Relaxed structures: C2/m In2Si2O7(010) on I-42d AgGaSe2(110)

3 cells of In2Si2O7(010) on 2 of AgGaSe2(110), with [100] along [1-11]; the film is strained by +4.3% and −2.8% in the plane and +0.1% along its normal. The learned potential PET-MAD placed the film on the substrate, for up to three pairs of terminations. DFT then relaxed up to 6 Å on each side of the interface, with the rest of the substrate held and the rest of the film rigid, and the same atoms of each slab alone.

The interface (22 Ag, 22 Ga, 30 In, 105 O, 44 Se and 30 Si atoms), relaxed in r2SCAN+rVV10:
253
Lattice="6.9204 0 0 3.4195 13.3908 0 0 0 57.6" pbc="T T F"
Se 2.889 6.029 7.003
Se 8.059 12.725 7.003
Se 6.92 2.494 7.664
Se 5.17 9.19 7.664
Ga 6.448 0.194 8.12
Ag 2.323 3.78 8.109
Ga 4.698 6.889 8.12
Ag 7.493 10.475 8.109
Ag 2.001 6.541 9.42
Ag 7.171 13.237 9.42
Se 6.27 5.834 9.568
Se 4.52 12.53 9.568
Ga 6.018 3.424 9.678
Ga 4.267 10.119 9.678
Se 3.772 2.532 9.867
Se 8.942 9.227 9.867
Se 7.193 2.64 11.663
Se 5.442 9.336 11.663
Ag 6.903 0.014 11.808
Ga 2.578 3.336 11.798
Ag 5.152 6.709 11.808
Ga 7.748 10.031 11.798
Se 2.694 5.754 11.889
Se 7.864 12.449 11.889
Se 3.589 2.408 13.778
Se 8.759 9.103 13.778
Ga 3.46 0 13.908
Ag 6.045 3.348 13.908
Ga 1.71 6.695 13.908
Ag 4.295 10.043 13.908
Se 6.333 5.961 14.038
Se 4.583 12.657 14.038
Se 2.873 5.961 15.893
Se 8.043 12.657 15.893
Ga 0 0 16.023
Ag 2.585 3.348 16.023
Ga 5.17 6.695 16.023
Ag 7.755 10.043 16.023
Se 7.05 2.408 16.153
Se 5.299 9.103 16.153
Se 6.174 5.755 18.007
Se 4.424 12.451 18.007
Ag 3.46 0 18.138
Ga 6.045 3.348 18.138
Ag 1.71 6.695 18.138
Ga 4.295 10.043 18.138
Se 3.748 2.614 18.267
Se 8.918 9.309 18.267
Se 7.209 2.614 20.122
Se 5.458 9.309 20.122
Ag 0 0 20.252
Ga 2.585 3.348 20.252
Ag 5.17 6.695 20.252
Ga 7.755 10.043 20.252
Se 2.714 5.755 20.382
Se 7.884 12.451 20.382
Se 3.589 2.408 22.237
Se 8.759 9.103 22.237
Ga 3.46 0 22.367
Ag 6.045 3.348 22.367
Ga 1.71 6.695 22.367
Ag 4.295 10.043 22.367
Se 6.333 5.961 22.497
Se 4.583 12.657 22.497
Se 3.113 5.691 24.137
Ga 6.933 0.09 24.44
Se 8.024 12.779 24.383
Se 7.356 2.473 24.488
Ga 5.252 6.747 24.528
Ag 7.804 10.138 24.52
Se 5.3 9.149 24.582
Ag 2.819 3.401 25.498
Ag 3.183 0.661 26.284
Ag 2.138 6.597 26.296
Se 6.554 5.745 26.407
Ga 4.122 10.147 26.448
Se 4.333 12.545 26.455
Ga 6.433 3.256 26.557
Se 8.845 9.157 26.77
Se 4.365 2.74 27.498
Se 7.965 12.408 28.011
Se 1.208 2.729 28.164
Se 5.296 9.316 28.348
Se 3.226 6.235 28.638
Ga 7.528 10.194 28.617
Ag 6.042 6.586 28.727
Ag 5.259 13.281 28.898
Ga 7.377 4.377 29.621
In 4.016 4.211 30.187
In 3.483 8.344 30.248
O 7.955 9.713 30.342
In 8.697 13.097 30.3
O 3.778 12.181 30.415
O 3.284 0.706 30.493
O 6.126 3.355 30.591
O 5.492 7.496 30.663
O 1.659 4.953 30.863
O 5.857 10.896 31.59
Si 7.41 10.434 31.725
Si 4.271 11.317 31.693
Si 2.825 1.52 31.796
O 1.247 1.983 31.753
O 3.629 2.952 31.826
O 3.516 9.838 31.753
O 5.766 1.011 31.864
Si 6.606 2.395 31.862
O 4.613 5.385 31.908
O 2.469 7.346 31.861
O 8.255 11.816 31.921
Si 1.641 5.983 32.124
Si 5.511 6.721 32.079
O 7.023 6.321 32.514
O 7.685 9.495 33.031
O 3.969 12.116 33.1
O 3.159 0.699 33.176
O 6.287 3.2 33.232
O 4.963 7.673 33.271
O 2.196 5.183 33.41
In 2.932 8.686 33.493
In 8.709 13.102 33.527
In 4.156 4.117 33.558
In 7.617 4.172 34.528
In 6.413 8.629 34.501
In 5.254 13.079 34.483
O 6.638 0.647 34.828
O 2.78 3.161 34.821
O 5.482 5.109 34.848
O 8.541 7.716 34.849
O 4.294 9.617 34.815
O 7.367 12.119 34.82
O 2.286 0.958 36.169
Si 6.288 1.521 36.168
O 4.709 1.93 36.167
Si 3.133 2.343 36.168
O 7.134 2.907 36.168
O 8.039 5.421 36.169
Si 5.121 5.985 36.168
O 3.542 6.394 36.167
Si 1.966 6.807 36.168
O 5.966 7.371 36.168
O 6.872 9.885 36.169
Si 3.954 10.448 36.168
O 9.296 10.858 36.167
Si 7.719 11.27 36.168
O 4.8 11.835 36.168
O 6.638 0.662 37.508
O 2.783 3.201 37.509
O 5.471 5.126 37.508
O 8.536 7.665 37.509
O 4.304 9.589 37.508
O 7.369 12.128 37.509
In 7.588 4.163 37.832
In 6.421 8.627 37.832
In 5.254 13.09 37.832
In 4.126 4.164 38.82
In 2.959 8.628 38.82
In 8.713 13.091 38.82
O 3.179 0.665 39.141
O 6.244 3.202 39.144
O 2.012 5.129 39.141
O 5.077 7.666 39.144
O 7.766 9.593 39.141
O 3.91 12.129 39.144
O 5.746 0.958 40.485
Si 2.828 1.521 40.484
O 1.249 1.93 40.483
Si 6.593 2.343 40.484
O 3.673 2.907 40.484
O 4.579 5.421 40.485
Si 1.661 5.985 40.484
O 7.003 6.394 40.483
Si 5.426 6.807 40.484
O 2.506 7.371 40.484
O 3.412 9.885 40.485
Si 7.415 10.448 40.484
O 5.836 10.858 40.483
Si 4.259 11.27 40.484
O 8.26 11.835 40.484
O 3.178 0.662 41.824
O 6.243 3.201 41.825
O 2.011 5.126 41.824
O 5.076 7.665 41.825
O 7.764 9.589 41.824
O 3.909 12.128 41.825
In 4.128 4.163 42.148
In 2.961 8.627 42.148
In 8.714 13.09 42.148
In 7.586 4.164 43.136
In 6.419 8.628 43.136
In 5.252 13.091 43.136
O 6.639 0.665 43.457
O 2.784 3.202 43.46
O 5.473 5.129 43.457
O 8.537 7.666 43.46
O 4.306 9.593 43.457
O 7.37 12.129 43.46
O 2.286 0.958 44.801
Si 6.288 1.521 44.8
O 4.709 1.93 44.799
Si 3.133 2.343 44.8
O 7.134 2.907 44.8
O 8.039 5.421 44.801
Si 5.121 5.985 44.8
O 3.542 6.394 44.799
Si 1.966 6.807 44.8
O 5.966 7.371 44.8
O 6.872 9.885 44.801
Si 3.954 10.448 44.8
O 9.296 10.858 44.799
Si 7.719 11.27 44.8
O 4.8 11.835 44.8
O 6.643 0.643 46.121
O 2.774 3.219 46.122
O 5.476 5.106 46.121
O 8.528 7.682 46.122
O 4.309 9.57 46.121
O 7.361 12.146 46.122
In 7.588 4.164 46.487
In 6.421 8.628 46.487
In 5.254 13.092 46.487
In 4.12 4.17 47.402
In 2.953 8.633 47.402
In 8.707 13.097 47.402
O 3.083 0.581 47.912
O 6.35 3.286 47.915
O 1.916 5.044 47.912
O 5.183 7.749 47.915
O 7.67 9.508 47.912
O 4.016 12.213 47.915
O 5.833 0.997 48.981
O 3.59 2.872 48.982
O 4.666 5.461 48.981
O 2.423 7.336 48.982
O 3.499 9.924 48.981
O 8.177 11.799 48.982
Si 2.824 1.455 49.27
Si 6.609 2.408 49.269
Si 1.657 5.919 49.27
Si 5.442 6.872 49.269
Si 7.41 10.382 49.27
Si 4.275 11.336 49.269
O 1.255 1.927 49.503
O 7.008 6.39 49.503
O 5.841 10.854 49.503
In 4.134 4.166 50.494
In 2.967 8.63 50.494
In 8.72 13.093 50.494
O 3.492 0.74 50.594
O 5.94 3.122 50.593
O 2.325 5.204 50.594
O 4.773 7.586 50.593
O 8.079 9.667 50.594
O 3.606 12.049 50.593

The strained slab of C2/m In2Si2O7(010) alone (30 In, 105 O and 30 Si atoms), relaxed in r2SCAN+rVV10:
165
Lattice="6.9204 0 0 3.4195 13.3908 0 0 0 33.6" pbc="T T F"
O 3.519 0.75 6.692
O 5.973 3.126 6.689
O 2.351 5.213 6.691
O 4.807 7.59 6.689
O 8.105 9.677 6.692
O 3.639 12.053 6.688
In 4.163 4.171 6.786
In 2.997 8.634 6.786
In 8.75 13.097 6.786
O 1.285 1.938 7.782
O 7.038 6.401 7.782
O 5.871 10.865 7.782
Si 2.852 1.465 8.014
Si 6.639 2.413 8.014
Si 1.685 5.928 8.013
Si 5.472 6.877 8.013
Si 7.438 10.392 8.014
Si 4.305 11.341 8.013
O 5.87 0.994 8.3
O 3.618 2.885 8.301
O 4.704 5.458 8.3
O 2.451 7.349 8.301
O 3.537 9.921 8.3
O 8.205 11.812 8.301
O 3.111 0.598 9.378
O 6.38 3.283 9.375
O 1.944 5.062 9.378
O 5.213 7.746 9.375
O 7.698 9.525 9.378
O 4.046 12.209 9.375
In 4.15 4.177 9.883
In 2.983 8.64 9.883
In 8.736 13.104 9.883
In 7.616 4.171 10.798
In 6.45 8.635 10.798
In 5.282 13.098 10.798
O 6.675 0.651 11.16
O 2.803 3.225 11.161
O 5.508 5.115 11.16
O 8.556 7.688 11.16
O 4.341 9.579 11.16
O 7.389 12.152 11.16
O 2.314 0.964 12.483
Si 6.317 1.527 12.483
O 4.738 1.936 12.482
Si 3.161 2.349 12.483
O 7.162 2.913 12.483
O 8.068 5.428 12.483
Si 5.15 5.991 12.483
O 3.571 6.4 12.482
Si 1.994 6.813 12.483
O 5.995 7.377 12.483
O 6.901 9.891 12.483
Si 3.983 10.454 12.483
O 9.325 10.864 12.482
Si 7.748 11.276 12.483
O 4.828 11.841 12.483
O 6.667 0.668 13.823
O 2.812 3.207 13.824
O 5.5 5.132 13.823
O 8.565 7.671 13.824
O 4.333 9.595 13.823
O 7.398 12.134 13.824
In 7.617 4.169 14.147
In 6.45 8.633 14.147
In 5.283 13.096 14.147
In 4.155 4.17 15.135
In 2.988 8.634 15.135
In 8.741 13.097 15.135
O 3.208 0.671 15.456
O 6.273 3.208 15.459
O 2.041 5.135 15.456
O 5.106 7.672 15.459
O 7.795 9.599 15.456
O 3.939 12.135 15.459
O 5.775 0.964 16.8
Si 2.857 1.527 16.799
O 1.278 1.936 16.798
Si 6.622 2.349 16.799
O 3.702 2.913 16.799
O 4.608 5.428 16.8
Si 1.69 5.991 16.799
O 7.031 6.4 16.798
Si 5.455 6.813 16.799
O 2.535 7.377 16.799
O 3.441 9.891 16.8
Si 7.443 10.454 16.799
O 5.864 10.864 16.798
Si 4.288 11.276 16.799
O 8.289 11.841 16.799
O 3.207 0.668 18.139
O 6.272 3.207 18.14
O 2.04 5.132 18.139
O 5.105 7.671 18.14
O 7.793 9.595 18.139
O 3.938 12.134 18.14
In 4.157 4.169 18.463
In 2.99 8.633 18.463
In 8.743 13.096 18.463
In 7.615 4.17 19.451
In 6.448 8.634 19.451
In 5.281 13.097 19.451
O 6.668 0.671 19.772
O 2.812 3.208 19.775
O 5.501 5.135 19.772
O 8.566 7.672 19.775
O 4.334 9.599 19.772
O 7.399 12.135 19.775
O 2.314 0.964 21.116
Si 6.317 1.527 21.115
O 4.738 1.936 21.114
Si 3.161 2.349 21.115
O 7.162 2.913 21.116
O 8.068 5.428 21.116
Si 5.15 5.991 21.115
O 3.571 6.4 21.114
Si 1.994 6.813 21.115
O 5.995 7.377 21.116
O 6.901 9.891 21.116
Si 3.983 10.454 21.115
O 9.325 10.864 21.114
Si 7.748 11.276 21.115
O 4.828 11.841 21.116
O 6.672 0.649 22.436
O 2.803 3.224 22.437
O 5.505 5.112 22.436
O 8.556 7.688 22.437
O 4.338 9.576 22.436
O 7.39 12.152 22.437
In 7.617 4.17 22.802
In 6.449 8.634 22.802
In 5.283 13.098 22.802
In 4.149 4.176 23.716
In 2.982 8.639 23.716
In 8.736 13.103 23.716
O 3.112 0.587 24.227
O 6.379 3.292 24.23
O 1.945 5.05 24.227
O 5.212 7.755 24.23
O 7.699 9.514 24.227
O 4.045 12.219 24.23
O 5.862 1.003 25.296
O 3.619 2.878 25.297
O 4.695 5.467 25.296
O 2.452 7.342 25.297
O 3.528 9.93 25.296
O 8.205 11.805 25.297
Si 2.853 1.461 25.585
Si 6.637 2.414 25.584
Si 1.686 5.925 25.585
Si 5.47 6.878 25.584
Si 7.439 10.388 25.585
Si 4.303 11.342 25.584
O 1.284 1.933 25.818
O 7.037 6.396 25.818
O 5.87 10.86 25.818
In 4.162 4.172 26.809
In 2.995 8.635 26.809
In 8.749 13.099 26.809
O 3.521 0.746 26.909
O 5.969 3.128 26.908
O 2.354 5.21 26.909
O 4.802 7.592 26.908
O 8.107 9.673 26.909
O 3.635 12.055 26.908
